Relaxed surfaces of TlCuF6 (Fm-3m)

Miller indices refer to the conventional cell with roughly a = 8.1 Å. A slab's termination, or an adsorbate's site, needn't be the most stable one. Unless it was free, the lattice is the bulk crystal's, which may come from another functional.

A (100) slab (4 Cu, 24 F and 4 Tl atoms), relaxed in r2SCAN with the first 14 atoms held:
32
Lattice="5.6886 0 0 0 5.6886 0 0 0 30.1876" pbc="T T F"
Tl 0 0 13.088
F 1.517 1.517 13.088
F 4.171 1.517 13.088
Cu 2.844 2.844 13.088
F 1.517 4.171 13.088
F 4.171 4.171 13.088
F 2.844 2.844 14.964
F 0 0 15.224
Cu 0 0 17.1
F 1.327 1.327 17.1
F 4.361 1.327 17.1
Tl 2.844 2.844 17.1
F 1.327 4.361 17.1
F 4.361 4.361 17.1
F 0 0 7.182
Cu 0 0 8.975
F 1.355 1.355 8.971
F 4.333 1.355 8.971
F 1.355 4.333 8.971
F 4.333 4.333 8.971
Tl 2.844 2.844 9.126
F 0 0 10.917
F 2.844 2.844 11.238
F 0 0 18.949
F 2.844 2.844 19.27
Tl 0 0 21.061
F 1.489 1.489 21.216
F 4.2 1.489 21.216
Cu 2.844 2.844 21.212
F 1.489 4.2 21.216
F 4.2 4.2 21.216
F 2.844 2.844 23.005

A (311) slab (10 Cu, 60 F and 10 Tl atoms), relaxed in r2SCAN with the first 30 atoms held:
80
Lattice="9.8359 0 0 -3.2558 10.886 0 0 0 26.5253" pbc="T T F"
F 8.958 1.125 11.403
F 8.093 4.026 11.405
F 7.331 6.568 11.403
F 6.465 9.469 11.405
F 4.04 1.224 11.565
F 2.413 6.667 11.565
Tl 0 2.973 12.05
Tl -1.628 8.416 12.05
F 5.795 4.721 12.535
F 4.167 10.164 12.535
F 1.743 1.919 12.696
F 0.877 4.821 12.697
F 0.115 7.362 12.696
F -0.75 10.264 12.697
Cu 3.273 0.994 13.263
Cu 1.645 6.437 13.263
F 4.803 0.069 13.83
F 4.04 2.611 13.828
F 3.175 5.512 13.83
F 2.413 8.054 13.828
F 8.958 2.71 13.99
F 7.331 8.153 13.99
Tl 4.918 4.459 14.475
Tl 3.29 9.902 14.475
F 2.505 0.765 14.96
F 0.877 6.208 14.96
F 7.423 0.864 15.122
F 6.661 3.406 15.121
F 5.795 6.307 15.122
F 5.033 8.849 15.121
F 0.656 8.092 7.3
F -0.961 10.012 7.512
F 1.722 1.774 7.718
F 3.514 6.893 7.662
F 5.097 0.572 7.809
F 0.173 3.684 8.099
Cu 0.458 9.372 8.396
Cu 1.81 3.402 8.484
F 3.544 3.138 8.836
F 7.204 5.084 9.145
F 5.742 10.63 9.132
Tl 1.217 0.15 9.206
F 1.883 4.961 9.319
F 1.683 8.698 9.458
Tl 5.021 1.59 9.555
Tl 3.193 6.884 9.613
F 0.177 10.762 9.576
F -1.435 8.991 9.925
F 1.184 2.068 10.219
F 6.651 0.343 10.259
F 4.929 5.774 10.323
F 4.278 8.696 10.298
F 5.821 3.214 10.519
Cu 6.547 4.961 10.8
Cu 4.901 10.355 10.855
Cu 8.206 2.47 15.725
Cu 6.597 7.962 15.67
F -0.903 4.216 16.007
F -0.011 1.658 16.202
F -2.616 9.622 16.228
F 3.736 5.361 16.309
F -1.734 7.089 16.267
F 3.097 9.326 16.6
Tl 1.725 0.547 16.912
F 1.484 7.555 16.95
Tl -0.103 5.841 16.971
F -0.021 9.62 17.068
F 3.035 2.469 17.21
Tl 3.7 7.281 17.319
F 7.55 2.348 17.38
F 5.755 7.687 17.393
F 1.375 4.295 17.686
Cu 3.107 4.028 18.044
Cu 1.205 8.946 18.13
F 4.743 3.743 18.436
F -0.179 6.859 18.716
F 3.195 5.657 18.808
F 1.401 0.534 18.863
F 2.624 8.304 19.014
F 1.007 10.224 19.226

A (111) slab (6 Cu, 36 F and 6 Tl atoms), relaxed in r2SCAN with the first 22 atoms held:
48
Lattice="5.6886 0 0 0 9.8359 0 0 0 28.3243" pbc="T T F"
F 1.327 0.75 11.843
F 4.361 0.75 11.843
F 2.844 3.371 11.841
F 1.517 5.668 11.843
F 4.171 5.668 11.843
F 0 8.289 11.841
Cu 2.844 4.901 12.926
Cu 0 9.819 12.926
F 0 1.513 14.01
F 1.517 4.133 14.008
F 4.171 4.133 14.008
F 2.844 6.431 14.01
F 1.327 9.051 14.008
F 4.361 9.051 14.008
Tl 0 3.256 15.246
Tl 2.844 8.174 15.246
F 2.844 0.081 16.481
F 1.517 2.378 16.484
F 4.171 2.378 16.484
F 0 4.998 16.481
F 1.327 7.296 16.484
F 4.361 7.296 16.484
F 2.628 8.168 7.157
F 3.242 0.314 8.599
Cu 2.646 8.473 8.834
F 1.793 6.932 9.169
F 4.586 7.486 9.193
F 4.278 2.605 9.279
Cu 0.286 3.002 9.306
F 5.566 4.704 9.264
F 0.73 1.314 9.363
F 1.975 3.361 9.373
Tl 2.831 1.442 10.53
F 2.575 8.896 10.541
Tl 0.066 6.557 10.583
Cu 2.857 1.584 17.553
Cu 5.688 6.571 17.582
F 4.173 0.711 18.55
F 2.903 3.159 18.649
F 5.653 8.111 18.638
F 1.592 0.849 18.676
F 1.314 5.768 18.703
F 4.379 5.776 18.709
Tl 2.851 4.835 19.854
Tl 5.674 0.111 19.973
F 5.354 2.006 20.673
F 0.74 8.618 21.265
F 2.826 5.218 21.777

A (210) slab (6 Cu, 36 F and 6 Tl atoms, net moment 1.3 μB), relaxed in r2SCAN with the first 16 atoms held:
48
Lattice="8.0449 0 0 4.0225 8.9758 0 0 0 24.4672" pbc="T T F"
F 8.045 7.047 10.796
F 4.022 7.28 10.913
F 8.045 4.529 11.633
Cu 4.022 8.957 11.753
F 5.899 8.957 11.753
Tl 8.045 8.957 11.753
F 10.19 8.957 11.753
F 4.022 4.409 11.873
F 8.045 1.658 12.594
F 4.022 1.891 12.711
F 4.022 8.116 13.431
F 2.146 3.568 13.551
Cu 4.022 3.568 13.551
F 5.899 3.568 13.551
Tl 8.045 3.568 13.551
F 8.045 7.995 13.671
F 8.045 0.551 6.673
F 4.022 0.955 6.854
F 4.022 5.785 7.963
Tl 8.045 1.829 8.145
F 2.246 2.16 8.095
F 5.799 2.16 8.095
Cu 4.022 2.006 8.193
F 8.045 6.058 8.306
F 8.045 3.542 9.24
F 4.022 3.17 9.545
F 4.022 0.636 9.786
Tl 4.022 5.353 9.913
Cu 8.045 5.384 9.935
F 6.2 5.325 10.009
F 9.89 5.325 10.009
F 8.045 0.825 10.086
F 4.022 5.261 14.36
Cu 8.045 0.558 14.665
F 1.918 0.66 14.651
F 6.127 0.66 14.651
Tl 4.022 0.674 15.089
F 8.045 5.04 15.083
F 8.045 2.286 15.332
F 4.022 2.763 15.287
F 6.203 6.681 15.906
F 9.887 6.681 15.906
Cu 8.045 6.526 16.158
F 4.022 8.38 16.245
Tl 4.022 6.285 16.285
F 8.045 8.338 16.75
F 4.022 4.772 17.567
F 8.045 5.793 17.785

A (210) slab (6 Cu, 36 F and 6 Tl atoms, net moment 2 μB), relaxed in r2SCAN with the first 16 atoms held:
48
Lattice="8.0449 0 0 4.0225 8.9758 0 0 0 24.4672" pbc="T T F"
F 8.045 7.047 10.796
F 4.022 7.28 10.913
F 8.045 4.529 11.633
Cu 4.022 8.957 11.753
F 5.899 8.957 11.753
Tl 8.045 8.957 11.753
F 10.19 8.957 11.753
F 4.022 4.409 11.873
F 8.045 1.658 12.594
F 4.022 1.891 12.711
F 4.022 8.116 13.431
F 2.146 3.568 13.551
Cu 4.022 3.568 13.551
F 5.899 3.568 13.551
Tl 8.045 3.568 13.551
F 8.045 7.995 13.671
F 8.045 0.588 6.731
F 4.022 1.491 6.973
F 4.022 4.254 8.046
Tl 8.045 1.887 8.194
F 8.045 6.134 8.257
F 2.208 2.215 8.526
Cu 4.022 2.181 8.543
F 5.837 2.215 8.526
F 8.045 3.652 9.206
F 4.022 0.493 9.647
Tl 4.022 5.285 9.902
F 6.135 5.431 9.948
Cu 8.045 5.433 9.9
F 9.955 5.431 9.948
F 8.045 0.807 10.08
F 4.022 2.917 10.143
F 4.022 5.251 14.368
Cu 8.045 0.551 14.688
F 1.927 0.653 14.672
F 6.118 0.653 14.672
Tl 4.022 0.66 15.119
F 8.045 5.035 15.09
F 8.045 2.289 15.33
F 4.022 2.758 15.277
F 6.206 6.659 15.931
F 9.884 6.659 15.931
Cu 8.045 6.506 16.184
Tl 4.022 6.26 16.32
F 4.022 8.336 16.277
F 8.045 8.319 16.776
F 4.022 4.693 17.532
F 8.045 5.768 17.809
